Relaxed structures from a DFT study of the reaction Si-CH3 + HCl → Si-Cl + CH4 of one molecule with one Si-CH3 bond in hydrogenated amorphous silicon carbide (SiC:H) with 42% H (modelled as Si40C44H60)

They can include metastable forms, forms that only their symmetry keeps from distorting, and reference structures, such as a clean host or a free molecule. Many lattices were held, and may come from another functional. Learned potentials proposed many of the starting structures, and made any amorphous part.

A cell of the film after the reaction, with the volatile product taken out (43 C, 1 Cl, 57 H and 40 Si atoms), relaxed in r2SCAN+rVV10:
141
Lattice="11.4474 0.0899 0.2457 0.0923 10.924 -0.1013 0.2457 -0.1011 11.2469" pbc="T T T"
C 1.933 2.549 0.212
Si 9.566 3.442 0.192
Si 3.072 1.035 0.297
H 6.284 9.463 0.411
C 3.386 5.475 0.515
H 2.808 9.541 0.452
C 2.162 10.428 0.463
H 5.391 0.607 1.011
C 9.488 5.106 1.042
Si 5.155 5.939 1.005
C 8.631 8.146 1.008
Si 10.489 8.723 1.026
C 10.598 2.118 1.09
H 7.35 2.809 1.083
H 10.494 5.501 1.24
H 4.88 7.359 1.276
H 11.309 7.555 1.448
C 4.499 0.994 1.522
H 2.893 5.469 1.501
Si 9.549 0.615 1.571
Si 0.753 2.581 1.723
H 5.379 3.734 1.819
H 4.758 1.955 1.969
H 9.034 4.913 2.027
Si 1.201 10.493 2.031
H 7.119 10.066 2.188
C 10.819 10.174 2.203
H 4.278 0.29 2.334
C 5.591 4.675 2.35
H 7.26 1.142 2.424
H 0.699 3.919 2.369
H 6.678 4.667 2.511
H 5.459 8.224 2.658
Si 7.734 8.824 2.69
H 6.45 6.795 2.813
C 1.321 1.243 2.913
C 8.261 1.207 2.863
H 8.492 2.274 2.969
H 2.379 1.421 3.145
Cl 2.235 9.04 3.147
C 6.276 7.786 3.235
H 10.743 7.965 3.579
H 8.612 6.26 3.659
H 3.348 5.161 3.752
H 0.791 1.306 3.867
Si 10.484 9.382 3.906
H 4.436 2.074 3.991
Si 4.71 4.597 4.001
H 7.878 3.609 4.084
H 0.815 6.945 4.132
H 10.588 4.454 4.157
C 8.674 9.462 4.231
Si 8.275 0.49 4.615
H 10.551 1.568 4.624
C 4.575 2.854 4.747
C 8.732 6.343 4.748
H 5.054 9.976 4.658
Si 5.554 7.447 4.939
H 4.144 7.925 5.018
C 0.408 6.596 5.081
C 7.702 3.586 5.165
Si 10.433 5.518 5.203
H 0.944 9.993 5.205
C 5.576 5.636 5.295
C 9.826 1.435 5.433
H 1.988 2.216 5.453
Si 8.42 8.04 5.505
Si 7.397 5.349 5.62
H 1.183 6.022 5.592
C 11.356 9.744 5.581
Si 6.162 2.591 5.693
C 6.737 0.796 5.81
H 2.681 5.218 5.765
Si 5.843 10.071 5.921
Si 3.201 2.796 6.088
Si 9.205 3.083 6.163
C 6.658 8.297 6.18
H 8.189 10.03 6.322
Si 11.347 8.082 6.493
C 3.057 4.585 6.57
Si 10.306 0.093 6.675
C 10.252 4.627 6.857
Si 4.811 5.062 6.937
C 9.569 7.808 7.016
C 8.736 10.468 7.143
H 0.845 2.826 7.343
C 5.752 3.446 7.373
H 4.292 8.966 7.373
Si 7.537 0.98 7.519
H 2.44 4.73 7.456
C 7.611 5.741 7.501
C 4.815 9.924 7.459
H 1.667 6.957 7.553
H 4.056 10.684 7.599
C 8.472 2.59 7.729
C 3.414 1.943 7.801
Si 9.364 6.114 7.826
C 0.952 7.757 7.78
H 2.9 0.984 7.874
Si 6.574 7.332 7.88
H 1.558 8.652 7.978
H 4.01 7.113 8.058
Si 7.304 4.016 8.189
Si 11.45 3.985 8.173
C 4.907 6.492 8.179
Si 8.876 9.043 8.247
H 0.401 0.702 8.294
C 10.812 0.467 8.434
H 2.761 2.615 8.385
H 0.844 5.027 8.364
Si 5.094 2.255 8.672
Si 9.686 1.905 8.938
Si 5.889 10.014 8.999
H 2.097 10.179 9.008
C 6.455 0.862 9.056
H 4.855 6.092 9.201
C 7.271 8.665 9.161
H 2.697 4.307 9.502
C 9.915 6.391 9.678
Si 11.574 7.459 9.681
Si 10.194 10.148 9.693
C 10.842 3.105 9.797
H 10.407 5.432 9.921
H 3.857 0.777 10.174
H 1.085 6.522 10.207
H 4.995 9.737 10.152
Si 7.961 1.228 10.3
C 5.04 3.164 10.334
H 6.616 6.438 10.253
Si 1.296 10.332 10.252
Si 6.789 4.016 10.415
Si 0.563 1.801 10.557
C 11.42 9.097 10.588
Si 3.32 3.838 10.767
Si 7.863 9.14 11.046
H 5.234 2.361 11.056
C 6.914 5.779 11.081
C 8.945 10.738 11.073
H 3.182 6.223 11.231
C 7.958 2.827 11.298
Si 8.772 6.339 11.365

A cell of the film with the gas or its products, at a minimum along the reaction's path (44 C, 1 Cl, 61 H and 40 Si atoms), relaxed in r2SCAN+rVV10:
146
Lattice="11.5108 0.0147 0.3365 0.017 11.3964 0.351 0.337 0.3487 11.2962" pbc="T T T"
H 0.721 6.5 0.24
C 2.91 0.817 0.258
H 7.45 1.252 0.331
Si 1.14 1.489 0.413
H 6.678 8.062 0.503
C 4.361 3.686 0.635
H 8.982 6.21 0.576
C 8.058 0.508 0.894
H 3.466 4.243 0.931
Si 10.394 8.099 0.937
C 11.175 0.35 0.982
H 5.388 10.181 1.072
Si 9.63 1.502 1.207
H 6.982 5.394 1.376
H 4.918 3.413 1.537
C 9.484 6.592 1.475
H 10.235 5.832 1.743
Si 1.722 8.955 1.67
Si 3.596 0.067 1.877
C 1.074 2.554 1.964
H 1.806 3.373 1.994
H 0.087 3.012 2.096
C 5.291 10.539 2.103
H 1.947 5.744 2.163
H 4.744 6.718 2.227
Si 6.765 0.186 2.262
H 6.751 8.495 2.347
C 7.215 5.224 2.437
C 11.273 8.937 2.409
H 6.252 1.578 2.467
H 7.808 4.299 2.468
H 9.663 2.011 2.61
Si 2.354 7.084 2.667
H 8.338 9.029 2.752
Si 11.062 10.714 2.845
H 6.274 5.034 2.945
Si 8.335 6.674 2.905
C 2.804 9.902 2.896
H 3.806 2.3 3.055
C 4.222 7.23 3.051
C 7.53 8.357 3.103
C 3.389 1.305 3.246
Si 4.47 9.142 3.171
H 9.682 10.886 3.349
Si 1.541 1.505 3.514
H 11.44 4.985 3.781
C 0.685 11.203 3.991
H 3.878 0.921 4.149
C 1.279 7.758 4.154
Si 10.923 8.123 4.179
H 4.175 4.839 4.251
H 1.934 5.104 4.257
C 7.331 11.049 4.34
C 9.434 6.682 4.425
Si 1.851 9.724 4.465
H 8.365 11.366 4.484
H 0.671 3.458 4.61
Si 4.565 6.234 4.641
H 6.699 0.271 4.661
H 8.582 3.74 4.734
Si 6.974 9.237 4.696
H 6.531 4.877 4.848
Si 10.501 5.272 4.906
C 5.126 9.266 4.91
C 1.276 2.647 5.027
H 10.05 2.792 4.983
H 9.833 0.459 5.059
H 2.269 3.1 5.168
Si 1.647 6.237 5.163
C 9.529 3.705 5.289
C 6.333 5.849 5.308
H 4.873 8.295 5.364
H 4.557 0.333 5.747
C 10.646 9.194 5.749
Si 11.061 11.072 5.737
Si 8.033 6.624 5.771
Cl 5.355 2.813 6.045
C 3.249 6.634 6.029
H 6.028 5.558 6.326
C 7.623 8.359 6.253
Si 4.447 10.273 6.317
C 11.534 5.953 6.369
C 2.567 9.836 6.368
H 8.309 11.506 6.502
Si 0.645 2.171 6.746
H 3.485 5.89 6.808
H 5.864 1.969 6.904
Si 9.131 9.182 6.875
C 11.602 0.382 7.035
Si 11.45 7.812 6.961
Si 2.377 8.063 6.981
Si 9.224 3.81 7.12
C 8.477 5.563 7.347
C 8.531 10.933 7.406
H 5.445 7.172 7.49
H 8.193 2.849 7.612
Si 0.322 4.947 7.578
H 1.776 4.635 7.671
H 7.465 5.269 7.685
Si 6.44 8.247 7.706
C 5.55 9.883 7.839
Si 1.594 10.822 7.826
H 3.853 0.462 7.881
H 6.458 1.061 7.97
C 10.856 3.376 7.981
C 10.061 8.103 8.203
C 2.912 0.372 8.441
Si 6.952 11.032 8.411
Si 10.04 11.427 8.391
H 4.387 3.462 8.509
Si 2.227 2.124 8.554
Si 8.929 6.74 8.741
H 4.912 9.854 8.733
C 2.785 7.817 8.789
H 2.63 6.745 8.981
H 3.852 8.001 8.961
H 11.573 5.81 9.103
C 3.577 3.253 9.219
C 7.382 7.671 9.259
Si 10.48 9.457 9.412
C 0.714 10.088 9.377
H 3.11 4.217 9.468
C 9.985 0.909 9.648
Si 10.733 2.635 9.74
H 6.694 6.949 9.734
C 0.962 2.052 9.894
H 9.411 5.965 9.919
Si 1.758 8.73 10.065
C 7.302 10.669 10.185
Si 11.635 0.333 10.395
H 4.857 11.021 10.417
H 5.64 1.941 10.502
H 11.553 7.021 10.457
Si 7.773 8.91 10.62
Si 3.414 11.232 10.568
H 6.441 11.037 10.744
Si 4.32 2.568 10.83
C 0.573 7.59 10.886
Si 8.854 11.246 11.028
C 9.566 9.425 11.076
H 8.95 3.693 11.191
C 9.988 3.351 11.304
H 5.33 4.719 11.349
C 2.829 9.597 11.278
H 3.762 9.028 11.451
H 10.57 4.188 11.71

A cell of the film with the gas or its products, at a minimum along the reaction's path (44 C, 1 Cl, 61 H and 40 Si atoms), relaxed in r2SCAN+rVV10:
146
Lattice="11.5108 0.0147 0.3365 0.017 11.3964 0.351 0.337 0.3487 11.2962" pbc="T T T"
C 2.865 0.8 0.426
H 0.703 6.505 0.402
H 7.453 1.295 0.496
Si 1.116 1.479 0.589
H 10.468 3.755 0.642
H 2.847 4.286 0.631
H 6.657 8.097 0.648
C 3.847 3.842 0.702
H 8.86 6.28 0.725
C 11.162 0.336 1.141
C 8.052 0.538 1.051
Si 10.382 8.111 1.083
H 5.383 10.175 1.226
Si 9.639 1.501 1.389
C 9.438 6.604 1.598
H 4.109 3.758 1.761
H 10.156 5.797 1.806
Si 1.728 8.94 1.83
C 1.045 2.537 2.148
H 1.756 3.372 2.18
C 5.285 10.538 2.257
Si 6.753 0.198 2.412
H 1.948 5.736 2.352
H 4.759 6.716 2.413
Si 3.603 11.457 2.383
H 6.717 8.44 2.504
H 6.228 1.584 2.626
H 11.561 2.985 2.633
C 11.276 8.923 2.563
Cl 7.104 5.081 2.664
H 9.668 1.971 2.804
Si 2.365 7.077 2.838
H 8.291 9.023 2.889
Si 11.061 10.702 3.002
Si 8.387 6.72 3.074
C 2.8 9.896 3.053
H 3.814 2.286 3.222
C 4.231 7.228 3.232
C 7.498 8.342 3.264
Si 4.467 9.145 3.336
C 3.387 1.294 3.407
H 9.68 10.856 3.508
Si 1.539 1.496 3.682
H 11.47 5.034 3.928
C 0.684 11.197 4.15
H 3.878 0.899 4.305
C 1.285 7.762 4.319
Si 10.938 8.132 4.336
H 4.156 4.824 4.433
H 1.941 5.106 4.44
C 7.334 11.048 4.485
C 9.434 6.679 4.591
Si 1.853 9.727 4.625
H 8.37 11.359 4.624
H 6.713 0.269 4.817
H 0.698 3.461 4.779
Si 4.568 6.212 4.814
H 8.637 3.748 4.852
Si 6.961 9.243 4.858
H 10.098 2.804 5.14
H 6.495 4.818 5.083
Si 10.528 5.283 5.06
C 5.116 9.296 5.075
H 9.833 0.468 5.203
C 1.288 2.641 5.198
H 2.287 3.081 5.341
Si 1.654 6.247 5.335
C 9.571 3.718 5.429
C 6.314 5.803 5.526
H 4.845 8.331 5.535
H 4.573 0.387 5.945
Si 8.023 6.612 5.943
C 10.639 9.198 5.894
Si 11.054 11.076 5.892
C 3.253 6.647 6.199
C 7.616 8.357 6.405
C 11.54 5.968 6.536
C 2.569 9.854 6.522
Si 4.449 10.31 6.487
H 6.005 5.57 6.559
H 8.315 11.526 6.653
Si 0.643 2.168 6.914
H 3.482 5.911 6.987
Si 9.124 9.196 7.02
Si 11.454 7.833 7.116
Si 2.382 8.081 7.138
C 11.592 0.382 7.192
Si 9.24 3.818 7.257
C 8.504 5.576 7.508
C 8.527 10.944 7.554
H 8.193 2.844 7.672
Si 0.328 4.954 7.741
H 5.44 7.192 7.666
H 1.781 4.63 7.841
H 7.497 5.283 7.852
Si 6.438 8.267 7.869
C 5.55 9.902 7.998
Si 1.58 10.816 7.985
H 3.84 0.446 8.056
H 6.442 1.096 8.069
C 10.858 3.385 8.148
C 10.065 8.14 8.349
Si 10.026 11.448 8.549
C 2.895 0.339 8.605
H 4.564 2.913 8.562
Si 6.939 11.085 8.553
Si 2.228 2.095 8.714
Si 8.949 6.777 8.89
C 2.774 7.828 8.948
H 4.915 9.872 8.895
H 2.617 6.754 9.132
H 3.84 8.011 9.129
C 3.729 3.089 9.253
H 3.537 4.17 9.274
H 11.59 5.821 9.265
C 7.393 7.693 9.413
C 0.698 10.095 9.541
Si 10.465 9.482 9.573
H 6.21 4.37 9.678
C 9.981 0.937 9.807
H 7.394 3.051 9.821
Si 10.74 2.658 9.918
H 6.713 6.968 9.892
C 0.97 2.065 10.062
H 7.916 4.736 10.052
H 9.48 6.042 10.07
C 7.104 4.031 10.207
Si 1.744 8.734 10.223
C 7.298 10.702 10.33
Si 11.627 0.344 10.553
H 11.54 7.02 10.612
H 4.85 11.06 10.591
Si 3.398 11.224 10.735
Si 7.761 8.943 10.77
H 6.441 11.072 10.894
H 5.619 2.023 11.021
Si 4.24 2.584 11.028
C 0.556 7.591 11.041
C 9.553 9.45 11.239
Si 8.845 11.276 11.183
H 6.899 3.963 11.275
C 2.828 9.582 11.437
C 10.094 3.373 11.531
H 9.112 3.85 11.521
H 4.879 4.903 11.541
H 3.758 9.002 11.594

A cell of the film after the reaction, with the volatile product taken out (43 C, 1 Cl, 57 H and 40 Si atoms), relaxed in r2SCAN+rVV10:
141
Lattice="11.5108 0.0147 0.3365 0.017 11.3964 0.351 0.337 0.3487 11.2962" pbc="T T T"
C 2.906 0.82 0.41
H 0.698 6.514 0.406
H 7.445 1.279 0.502
Si 1.14 1.497 0.569
H 10.25 3.846 0.58
C 4.21 3.764 0.718
H 8.882 6.264 0.744
H 6.654 8.105 0.66
H 3.286 4.35 0.787
C 11.173 0.36 1.136
C 8.053 0.527 1.055
Si 10.376 8.119 1.089
H 5.384 10.172 1.231
Si 9.629 1.517 1.371
C 9.447 6.608 1.618
H 4.576 3.576 1.731
H 10.178 5.816 1.84
Si 1.716 8.952 1.831
Si 3.594 0.069 2.028
C 1.08 2.56 2.122
H 1.821 3.372 2.151
H 0.097 3.027 2.254
H 1.935 5.745 2.34
C 5.286 10.535 2.261
Si 6.759 0.187 2.419
H 4.742 6.715 2.413
H 6.661 8.371 2.533
H 6.236 1.572 2.636
C 11.264 8.94 2.567
Cl 7.119 5.067 2.672
H 9.673 2.018 2.775
Si 2.349 7.085 2.837
H 8.225 9.018 2.844
Si 11.057 10.722 2.998
Si 8.384 6.714 3.087
C 2.794 9.907 3.051
H 3.811 2.294 3.225
C 4.215 7.23 3.232
C 7.471 8.323 3.266
Si 4.458 9.146 3.337
C 3.386 1.3 3.405
H 9.676 10.891 3.498
Si 1.537 1.509 3.67
H 11.437 5.008 3.945
C 0.677 11.209 4.149
H 3.873 0.903 4.304
C 1.273 7.767 4.319
Si 10.927 8.14 4.344
H 4.138 4.826 4.429
H 1.92 5.115 4.431
C 7.336 11.033 4.49
C 9.42 6.676 4.609
Si 1.846 9.737 4.623
H 8.374 11.335 4.629
H 6.72 0.258 4.823
H 0.664 3.459 4.765
Si 4.551 6.212 4.814
H 8.599 3.753 4.874
Si 6.951 9.231 4.863
H 6.476 4.817 5.085
Si 10.504 5.275 5.079
C 5.106 9.293 5.077
H 9.824 0.47 5.209
C 1.273 2.651 5.184
H 10.055 2.799 5.159
H 2.263 3.112 5.321
Si 1.638 6.25 5.334
C 9.531 3.713 5.455
C 6.295 5.801 5.53
H 4.83 8.329 5.536
H 4.566 0.386 5.94
C 10.63 9.202 5.907
Si 11.049 11.082 5.894
Si 8.002 6.605 5.959
C 3.237 6.645 6.199
C 7.604 8.352 6.414
C 11.528 5.966 6.542
C 2.561 9.857 6.522
Si 4.442 10.311 6.487
H 5.981 5.566 6.56
H 8.309 11.516 6.655
Si 0.639 2.175 6.904
H 3.465 5.91 6.988
Si 9.112 9.189 7.032
Si 11.439 7.829 7.127
Si 2.37 8.083 7.139
C 11.59 0.389 7.191
Si 9.217 3.814 7.286
C 8.474 5.567 7.532
C 8.52 10.94 7.558
H 5.424 7.194 7.667
H 8.179 2.854 7.761
Si 0.307 4.959 7.752
H 1.763 4.657 7.875
H 7.467 5.27 7.883
Si 6.422 8.268 7.875
H 3.84 0.456 8.048
C 5.54 9.904 7.999
Si 1.578 10.824 7.984
H 6.433 1.095 8.066
C 10.854 3.383 8.14
C 10.048 8.12 8.364
Si 10.024 11.441 8.547
C 2.896 0.356 8.6
H 4.525 3.099 8.55
Si 6.931 11.086 8.556
Si 2.229 2.114 8.706
Si 8.918 6.761 8.915
C 2.766 7.83 8.948
H 4.904 9.877 8.895
H 2.605 6.757 9.13
H 3.833 8.009 9.128
C 3.695 3.152 9.27
H 11.531 5.818 9.272
H 3.415 4.209 9.371
C 7.369 7.694 9.423
C 0.697 10.098 9.538
Si 10.461 9.476 9.573
C 9.983 0.928 9.804
Si 10.733 2.651 9.902
H 6.685 6.975 9.906
C 0.968 2.073 10.051
H 9.399 5.999 10.101
Si 1.739 8.738 10.224
C 7.293 10.704 10.332
Si 11.63 0.348 10.55
H 11.534 7.026 10.619
H 4.847 11.02 10.576
Si 3.404 11.228 10.727
H 5.684 1.966 10.797
Si 7.75 8.946 10.775
H 6.44 11.08 10.898
Si 4.325 2.568 10.978
C 0.55 7.598 11.046
C 9.548 9.448 11.238
Si 8.844 11.273 11.181
H 8.959 3.72 11.368
C 2.817 9.594 11.438
C 9.995 3.366 11.467
H 5.296 4.739 11.511
H 3.747 9.018 11.603

A cell of the film after the reaction, with the volatile product taken out (43 C, 1 Cl, 57 H and 40 Si atoms), relaxed in r2SCAN+rVV10:
141
Lattice="11.5108 0.0147 0.3365 0.017 11.3964 0.351 0.337 0.3487 11.2962" pbc="T T T"
C 2.907 0.822 0.41
H 0.706 6.509 0.405
H 7.448 1.273 0.5
Si 1.141 1.496 0.57
H 10.25 3.843 0.58
C 4.161 3.787 0.708
H 3.231 4.365 0.741
H 8.892 6.257 0.744
H 6.659 8.099 0.661
C 11.175 0.357 1.136
C 8.056 0.523 1.055
Si 10.382 8.115 1.089
H 5.386 10.171 1.231
Si 9.63 1.514 1.37
C 9.454 6.604 1.619
H 4.498 3.613 1.734
H 10.186 5.815 1.845
Si 1.72 8.952 1.831
Si 3.596 0.068 2.029
C 1.079 2.558 2.124
H 1.818 3.371 2.153
H 0.095 3.022 2.257
H 1.938 5.744 2.339
C 5.288 10.534 2.261
Si 6.761 0.186 2.418
H 4.745 6.715 2.413
H 6.666 8.374 2.532
H 6.239 1.572 2.635
C 11.267 8.937 2.567
Cl 7.114 5.071 2.665
H 9.674 2.014 2.774
Si 2.353 7.083 2.836
H 8.231 9.019 2.846
Si 11.06 10.72 2.998
Si 8.387 6.712 3.085
C 2.797 9.906 3.051
H 3.813 2.293 3.225
C 4.218 7.229 3.231
C 7.475 8.324 3.265
Si 4.461 9.146 3.337
C 3.388 1.299 3.407
H 9.678 10.888 3.498
Si 1.539 1.507 3.672
H 11.437 5.005 3.943
C 0.678 11.207 4.149
H 3.874 0.902 4.306
C 1.276 7.765 4.318
Si 10.93 8.138 4.344
H 4.14 4.824 4.428
H 1.921 5.113 4.429
C 7.338 11.032 4.49
C 9.42 6.673 4.608
Si 1.849 9.735 4.623
H 8.375 11.336 4.63
H 6.72 0.256 4.823
H 0.655 3.451 4.764
Si 4.553 6.21 4.813
H 8.598 3.752 4.876
Si 6.954 9.23 4.863
H 6.48 4.817 5.077
Si 10.504 5.272 5.078
C 5.109 9.291 5.078
H 9.826 0.467 5.209
C 1.27 2.65 5.183
H 10.052 2.796 5.157
H 2.258 3.117 5.318
Si 1.64 6.247 5.333
C 9.531 3.711 5.454
C 6.297 5.797 5.528
H 4.834 8.327 5.536
H 4.569 0.383 5.942
C 10.632 9.199 5.907
Si 11.05 11.078 5.894
Si 8.003 6.602 5.959
C 3.239 6.642 6.199
C 7.606 8.349 6.414
C 11.529 5.963 6.54
C 2.563 9.853 6.523
Si 4.444 10.307 6.488
H 5.983 5.554 6.557
H 8.31 11.512 6.656
Si 0.64 2.171 6.903
H 3.467 5.906 6.986
Si 9.114 9.185 7.032
Si 11.441 7.825 7.126
Si 2.373 8.079 7.14
C 11.592 0.385 7.191
Si 9.218 3.811 7.285
C 8.474 5.563 7.531
C 8.522 10.936 7.559
Si 0.313 4.953 7.747
H 5.428 7.189 7.667
H 8.181 2.851 7.762
H 1.768 4.643 7.858
H 7.468 5.267 7.883
Si 6.425 8.264 7.875
H 3.842 0.454 8.047
C 5.543 9.9 8
Si 1.58 10.821 7.984
H 6.435 1.091 8.071
C 10.855 3.38 8.14
C 10.051 8.116 8.363
H 4.527 3.09 8.547
Si 10.027 11.437 8.547
C 2.898 0.353 8.6
Si 6.933 11.082 8.557
Si 2.229 2.11 8.703
Si 8.922 6.757 8.914
C 2.773 7.829 8.949
H 4.907 9.873 8.896
H 2.618 6.755 9.136
H 3.839 8.013 9.125
C 3.696 3.148 9.263
H 11.551 5.813 9.271
H 3.417 4.206 9.359
C 7.372 7.689 9.424
C 0.7 10.094 9.537
Si 10.465 9.472 9.573
C 9.985 0.924 9.804
Si 10.734 2.648 9.901
H 6.689 6.97 9.906
C 0.97 2.072 10.052
H 9.406 5.993 10.098
Si 1.745 8.737 10.224
C 7.296 10.699 10.334
Si 11.633 0.346 10.55
H 11.54 7.024 10.618
H 4.852 11.029 10.575
Si 3.407 11.23 10.726
H 5.684 1.992 10.817
Si 7.755 8.94 10.776
H 6.443 11.073 10.901
Si 4.317 2.577 10.98
C 0.557 7.595 11.046
C 9.552 9.443 11.237
Si 8.847 11.268 11.182
H 8.96 3.716 11.368
C 2.821 9.595 11.438
C 9.996 3.363 11.467
H 5.256 4.763 11.517
H 3.752 9.02 11.604

A cell of the film with the gas or its products, at a minimum along the reaction's path (44 C, 1 Cl, 61 H and 40 Si atoms), relaxed in r2SCAN+rVV10:
146
Lattice="11.2553 -0.079 0.1815 -0.0796 11.4437 -0.0946 0.1815 -0.0948 11.2771" pbc="T T T"
C 4.063 9.817 0.049
Si 0.353 6.84 0.131
H 10.168 9.449 0.112
Si 8.125 10.772 0.149
C 0.778 3.044 0.177
H 6.036 7.82 0.2
C 1.962 5.952 0.431
C 1.644 0.128 0.706
H 9.545 5.619 0.693
H 1.734 8.89 0.781
Cl 6.34 3.076 0.853
H 3.265 3.643 0.942
H 2.664 6.53 1.041
Si 1.914 4.237 1.08
H 4.303 10.025 1.099
Si 7.88 1.613 1.238
C 9.343 2.864 1.204
H 4.408 1.653 1.317
Si 8.786 8.01 1.261
Si 10.969 11.301 1.302
H 7.576 5.797 1.443
C 10.653 7.698 1.647
Si 10.985 2.092 1.669
C 7.98 9.695 1.73
H 8.986 3.735 1.769
H 6.921 9.438 1.881
H 11.163 8.6 1.994
C 7.79 6.65 2.101
C 4.137 1.4 2.343
Si 2.329 0.751 2.367
H 6.822 7.028 2.444
H 10.645 7.016 2.511
H 5.363 10.369 2.661
H 3.99 4.192 2.846
H 0.443 5.04 2.846
C 7.356 0.966 2.933
C 0.841 1.887 2.923
C 1.485 4.673 2.874
H 8.313 6.266 2.987
C 10.394 10.84 3.079
Si 8.453 10.897 3.13
Si 5.488 0.348 3.173
H 2.102 5.531 3.16
Si 4.263 2.897 3.503
H 8.506 3.412 3.612
H 9.662 8.178 3.929
H 2.065 10.1 3.911
C 1.97 11.19 3.879
Si 1.425 3.211 4.001
Si 0.326 0.55 4.101
Si 7.487 2.445 4.071
H 5.943 5.925 4.324
Si 10.115 9.497 4.435
C 5.816 3.153 4.458
H 6.923 8.221 4.71
C 2.964 2.492 4.791
H 9.823 4.694 4.876
C 8.58 10.417 4.937
C 4.983 0.359 4.999
Si 3.108 0.623 5.23
H 3.21 5.472 5.191
Si 5.654 4.831 5.286
H 5.165 10.822 5.303
H 0.834 8.675 5.516
Si 7.558 9.095 5.737
Si 5.806 1.844 5.833
C 7.765 1.915 5.856
C 9.847 4.26 5.881
C 3.876 5.035 5.949
H 10.227 6.723 5.874
C 10.916 1.137 6.003
Si 11.294 3.065 5.966
C 11.14 9.085 5.958
Si 9.068 0.51 6.141
H 0.129 10.076 6.333
Si 3.181 3.343 6.408
Si 8.252 3.62 6.588
H 10.125 5.074 6.559
H 4.34 8.373 6.649
H 6.224 10.998 6.744
C 6.757 4.866 6.81
H 3.931 5.766 6.76
Si 10.163 7.752 6.936
C 6.516 9.973 6.918
H 2.454 9.07 7.014
C 2.522 0.332 7.051
C 1.396 3.148 7.168
C 8.35 8.107 7.208
C 4.73 2.435 7.262
Si 0.973 1.291 7.364
H 2.741 7.25 7.6
Si 5.182 9.056 7.664
Si 7.241 6.554 7.805
C 8.801 -0.08 7.873
H 8.846 3.336 7.895
H 0.113 6.137 7.952
Si 2.582 10.17 7.984
H 7.927 0.523 8.134
H 1.18 3.692 8.097
Si 5.72 3.812 8.11
Si 3.931 0.951 8.166
Si 7.842 9.809 8.183
H 9.593 0.254 8.525
H 2.317 5.823 8.475
C 10.909 6.996 8.503
C 4.354 10.559 8.508
C 2.664 6.859 8.622
H 10.451 9.792 8.563
C 5.869 7.591 8.724
H 8.443 2.138 8.767
H 8.303 4.549 8.812
H 6.707 3.135 8.935
C 8.115 5.563 9.149
C 0.457 0.91 9.159
H 2.986 2.739 9.308
H 3.68 4.343 9.336
C 4.687 4.768 9.341
Si 1.137 7.755 9.348
Si 4.403 6.607 9.386
H 10.81 1.423 9.529
C 1.546 9.613 9.48
Si 11.213 10.506 9.615
C 3.277 1.767 9.733
H 10.295 3.2 9.65
H 7.288 1.336 9.842
C 8.218 1.898 9.79
Si 9.61 6.391 9.79
H 7.473 5.476 10.041
C 7.128 10.009 10.012
Si 5.31 10.642 10.119
H 9.045 1.31 10.18
H 9.243 8.653 10.194
H 8.12 2.829 10.331
H 5.106 4.475 10.315
Si 6.954 8.169 10.269
H 4.092 2.005 10.425
Si 1.677 1.42 10.603
C 8.755 7.789 10.641
H 5.515 0.608 10.654
H 2.575 5.814 10.709
H 4.33 6.942 10.818
Si 10.595 3.593 11.044
C 10.446 5.417 11.146
H 4.413 8.646 11.202
Si 2.391 9.898 11.175
C 10.204 10.419 11.179
